Relaxed surfaces of Sc11Ni8Bi11 (C2)

Miller indices refer to the conventional cell with roughly a = 22.1 Å, b = 6.1 Å, c = 9.7 Å, beta = 105.3°. A slab's termination, or an adsorbate's site, needn't be the most stable one. Unless it was free, the lattice is the bulk crystal's, which may come from another functional.

A (001) slab with C added as an adsorbate (11 Bi, 1 C, 8 Ni and 11 Sc atoms), relaxed in RPBE with the first 22 atoms held:
31
Lattice="6.2865 0 0 3.1432 11.3471 0 0 0 25.333" pbc="T T F"
Bi 4.534 0.459 6.103
Sc 1.363 0.341 6.58
Bi 4.748 9.062 7.853
Sc 7.899 9.333 7.959
Ni 3.117 0.02 8.458
Bi 1.573 2.349 8.721
Sc 4.722 2.103 8.782
Ni 3.21 4.382 9.39
Bi 7.863 6.554 9.479
Sc 4.729 6.62 9.711
Ni 3.146 8.771 10.086
Bi 7.882 10.927 10.592
Sc 4.737 10.992 10.559
Ni 6.328 1.759 10.984
Sc 1.725 3.965 11.417
Bi 4.884 3.965 11.417
Ni 6.328 6.17 11.849
Bi 4.739 8.349 12.241
Sc 7.88 8.284 12.274
Ni 6.289 10.505 12.747
Sc 4.729 1.31 13.122
Bi 1.577 1.375 13.354
Ni 3.197 3.531 13.452
Sc 4.668 5.751 13.985
Bi 7.782 5.521 14.152
Ni 3.072 7.747 14.246
Sc 4.408 10.019 14.834
Bi 7.363 10.857 15.426
C 2.626 9.065 15.589
Sc 7.22 7.852 15.96
Bi 4.062 7.612 16.886

A (001) slab with C added as an adsorbate (11 Bi, 1 C, 8 Ni and 11 Sc atoms), relaxed in RPBE with the first 22 atoms held:
31
Lattice="6.2865 0 0 3.1432 11.3471 0 0 0 25.333" pbc="T T F"
Bi 4.534 0.459 6.103
Sc 1.363 0.341 6.58
Bi 4.748 9.062 7.853
Sc 7.899 9.333 7.959
Ni 3.117 0.02 8.458
Bi 1.573 2.349 8.721
Sc 4.722 2.103 8.782
Ni 3.21 4.382 9.39
Bi 7.863 6.554 9.479
Sc 4.729 6.62 9.711
Ni 3.146 8.771 10.086
Bi 7.882 10.927 10.592
Sc 4.737 10.992 10.559
Ni 6.328 1.759 10.984
Sc 1.725 3.965 11.417
Bi 4.884 3.965 11.417
Ni 6.328 6.17 11.849
Bi 4.739 8.349 12.241
Sc 7.88 8.284 12.274
Ni 6.289 10.505 12.747
Sc 4.729 1.31 13.122
Bi 1.577 1.375 13.354
Ni 2.957 3.53 13.731
C 4.729 3.44 13.85
Bi 7.818 5.671 14.096
Sc 4.785 5.675 14.168
Ni 3.115 7.923 14.405
Sc 4.748 9.939 14.879
Bi 7.894 10.207 14.976
Sc 7.661 7.614 16.294
Bi 4.537 7.502 16.758

A (001) slab with C added as an adsorbate (11 Bi, 1 C, 8 Ni and 11 Sc atoms), relaxed in RPBE with the first 22 atoms held:
31
Lattice="6.2865 0 0 3.1432 11.3471 0 0 0 25.333" pbc="T T F"
Bi 4.534 0.459 6.103
Sc 1.363 0.341 6.58
Bi 4.748 9.062 7.853
Sc 7.899 9.333 7.959
Ni 3.117 0.02 8.458
Bi 1.573 2.349 8.721
Sc 4.722 2.103 8.782
Ni 3.21 4.382 9.39
Bi 7.863 6.554 9.479
Sc 4.729 6.62 9.711
Ni 3.146 8.771 10.086
Bi 7.882 10.927 10.592
Sc 4.737 10.992 10.559
Ni 6.328 1.759 10.984
Sc 1.725 3.965 11.417
Bi 4.884 3.965 11.417
Ni 6.328 6.17 11.849
Bi 4.739 8.349 12.241
Sc 7.88 8.284 12.274
Ni 6.289 10.505 12.747
Sc 4.729 1.31 13.122
Bi 1.577 1.375 13.354
Ni 3.223 3.541 13.448
Sc 4.748 5.795 13.993
Bi 1.581 5.58 14.129
Ni 3.135 7.889 14.452
Bi 7.929 10.147 14.9
Sc 4.826 9.94 14.97
Sc 7.603 7.557 16.431
C 6.244 9.162 16.382
Bi 4.573 7.347 16.736

A (001) slab (11 Bi, 8 Ni and 11 Sc atoms), relaxed in RPBE with the first 22 atoms held:
30
Lattice="6.2865 0 0 3.1432 11.3471 0 0 0 25.333" pbc="T T F"
Bi 4.534 0.459 6.103
Sc 1.363 0.341 6.58
Bi 4.748 9.062 7.853
Sc 7.899 9.333 7.959
Ni 3.117 0.02 8.458
Bi 1.573 2.349 8.721
Sc 4.722 2.103 8.782
Ni 3.21 4.382 9.39
Bi 7.863 6.554 9.479
Sc 4.729 6.62 9.711
Ni 3.146 8.771 10.086
Bi 7.882 10.927 10.592
Sc 4.737 10.992 10.559
Ni 6.328 1.759 10.984
Sc 1.725 3.965 11.417
Bi 4.884 3.965 11.417
Ni 6.328 6.17 11.849
Bi 4.739 8.349 12.241
Sc 7.88 8.284 12.274
Ni 6.289 10.505 12.747
Sc 4.729 1.31 13.122
Bi 1.577 1.375 13.354
Ni 3.212 3.547 13.445
Bi 1.573 5.579 14.114
Sc 4.72 5.824 14.054
Ni 3.112 7.912 14.375
Sc 4.745 9.947 14.875
Bi 7.882 10.221 14.988
Sc 7.66 7.586 16.257
Bi 4.531 7.471 16.727
